Relaxed crystal structures

Hf2SiN4 (P-3m1), relaxed in r2SCAN:
{"group": "P-3m1", "cell": {"a": 6.265, "c": 4.99}, "sites": [["Hf", "1a", 0, 0, 0], ["Hf", "3f", 0.5, 0, 0.5], ["Si", "2d", "1/3", "2/3", 0.0708], ["N", "2d", "1/3", "2/3", 0.7319], ["N", "6i", 0.1847, 0.8153, 0.2281]]}

Hf2SiN4 (Pnma), relaxed in r2SCAN:
{"group": "Pnma", "cell": {"a": 10.663, "b": 6.313, "c": 4.97}, "sites": [["Hf", "4a", 0, 0, 0], ["Hf", "4c", 0.2788, 0.25, 0.9878], ["Si", "4c", 0.0954, 0.25, 0.4274], ["N", "4c", 0.091, 0.25, 0.769], ["N", "4c", 0.4445, 0.25, 0.228], ["N", "8d", 0.1651, 0.032, 0.2675]]}

Hf2SiN4 (P21/c), relaxed in r2SCAN:
{"group": "P2_1/n", "cell": {"a": 5.387, "b": 6.478, "c": 8.821, "beta": 99.08}, "sites": [["Hf", "4e", 0.2828, 0.3512, 0.562], ["Hf", "4e", 0.3054, 1.0055, 0.2986], ["Si", "4e", 0.2207, 0.7864, 0.5826], ["N", "4e", 0.294, 0.0338, 0.5511], ["N", "4e", 0.0098, 0.7708, 0.7103], ["N", "4e", 0.509, 0.6531, 0.6316], ["N", "4e", 0.1119, 0.6498, 0.4151]]}

Hf2SiN4 (Pmma), relaxed in r2SCAN:
{"group": "Pmma", "cell": {"a": 5.996, "b": 3.115, "c": 8.679}, "sites": [["Hf", "2e", 0.25, 0, 0.8019], ["Hf", "2d", 0, 0.5, 0.5], ["Si", "2f", 0.25, 0.5, 0.1438], ["N", "2e", 0.25, 0, 0.0419], ["N", "2e", 0.25, 0, 0.5184], ["N", "4j", -0.0032, 0.5, 0.2459]]}

Hf2SiN4 (P-4m2), relaxed in r2SCAN:
{"group": "P-4m2", "cell": {"a": 3.061, "c": 8.659}, "sites": [["Si", "1a", 0, 0, 0], ["N", "2g", 0, 0.5, 0.1051], ["Hf", "2g", 0, 0.5, 0.3419], ["N", "2g", 0, 0.5, 0.6225]]}

Hf2SiN4 (Pnma), relaxed in r2SCAN:
{"group": "Pnma", "cell": {"a": 8.357, "b": 3.11, "c": 11.68}, "sites": [["Hf", "4c", 0.6819, 0.25, 0.6764], ["Si", "4c", 0.5202, 0.25, 0.1585], ["Hf", "4c", 0.344, 0.25, 0.5758], ["N", "4c", 0.3126, 0.25, 0.1662], ["N", "4c", 0.1826, 0.25, 0.4313], ["N", "4c", 0.4404, 0.25, 0.7705], ["N", "4c", 0.4747, 0.25, 0.4063]]}

Hf2SiN4 (Imma), relaxed in r2SCAN:
{"group": "Imma", "cell": {"a": 6.065, "b": 12.246, "c": 8.711}, "sites": [["Hf", "4a", 0, 0, 0], ["Hf", "4e", 0, 0.25, 0.9457], ["Hf", "8g", 0.25, 0.1226, 0.25], ["Si", "8h", 0, 0.123, 0.6137], ["N", "4e", 0, 0.25, 0.2246], ["N", "4e", 0, 0.25, 0.7093], ["N", "8h", 0, 0.9956, 0.2559], ["N", "16j", 0.2526, 0.1236, 0.9972]]}

Hf2SiN4 (C2/m), relaxed in r2SCAN:
{"group": "C2/m", "cell": {"a": 12.658, "b": 3.201, "c": 11.304, "beta": 134.77}, "sites": [["Hf", "4i", 0.2708, 0, 0.1489], ["Hf", "4i", 0.8679, 0, 0.4933], ["Si", "4i", 0.5538, 0, 0.1906], ["N", "4i", 0.1344, 0, 0.2021], ["N", "4i", 0.3655, 0, 0.0383], ["N", "4i", 0.6233, 0, 0.3883], ["N", "4i", 0.8947, 0, 0.3269]]}

Hf2SiN4 (Fddd), relaxed in r2SCAN:
{"group": "Fddd", "origin": 2, "cell": {"a": 6.127, "b": 11.012, "c": 9.697}, "sites": [["Si", "8a", 0.125, 0.125, 0.125], ["Hf", "16g", 0.125, 0.125, 0.4292], ["N", "32h", -0.0389, 0.0519, 0.2457]]}

Hf2SiN4 (Pca21), relaxed in r2SCAN:
{"group": "Pca2_1", "cell": {"a": 11.308, "b": 10.612, "c": 5.646}, "sites": [["Hf", "4a", 0.01, 0.0914, 0.0006], ["Hf", "4a", 0.0327, 0.393, 0.0005], ["Hf", "4a", 0.1145, 0.8034, 0], ["Hf", "4a", 0.1453, 0.3105, 0.5064], ["Si", "4a", 0.2268, 0.5613, 0.3137], ["Si", "4a", 0.2494, 0.0504, 0.7495], ["N", "4a", 0.0142, 0.2485, 0.7453], ["N", "4a", 0.0184, 0.2471, 0.2548], ["N", "4a", 0.0883, 0.4912, 0.3325], ["N", "4a", 0.1205, 0.9632, 0.7584], ["N", "4a", 0.1227, 0.9608, 0.2414], ["N", "4a", 0.1906, 0.4224, 0.8258], ["N", "4a", 0.2414, 0.6543, 0.0603], ["N", "4a", 0.2435, 0.1459, -0.0003]]}

Hf2SiN4 (Pca21), relaxed in r2SCAN+rVV10:
{"group": "Pca2_1", "cell": {"a": 11.265, "b": 10.595, "c": 5.636}, "sites": [["Hf", "4a", 0.0101, 0.0915, 0.0006], ["Hf", "4a", 0.0319, 0.3928, 0.0016], ["Hf", "4a", 0.1152, 0.8039, 0], ["Hf", "4a", 0.1452, 0.311, 0.507], ["Si", "4a", 0.227, 0.5618, 0.3142], ["Si", "4a", 0.2494, 0.0512, 0.7497], ["N", "4a", 0.0137, 0.2484, 0.7457], ["N", "4a", 0.0183, 0.2467, 0.2558], ["N", "4a", 0.0883, 0.491, 0.3317], ["N", "4a", 0.1205, 0.9636, 0.7581], ["N", "4a", 0.1227, 0.9611, 0.2419], ["N", "4a", 0.19, 0.423, 0.8268], ["N", "4a", 0.243, 0.6552, 0.0615], ["N", "4a", 0.2427, 0.1469, -0.0002]]}
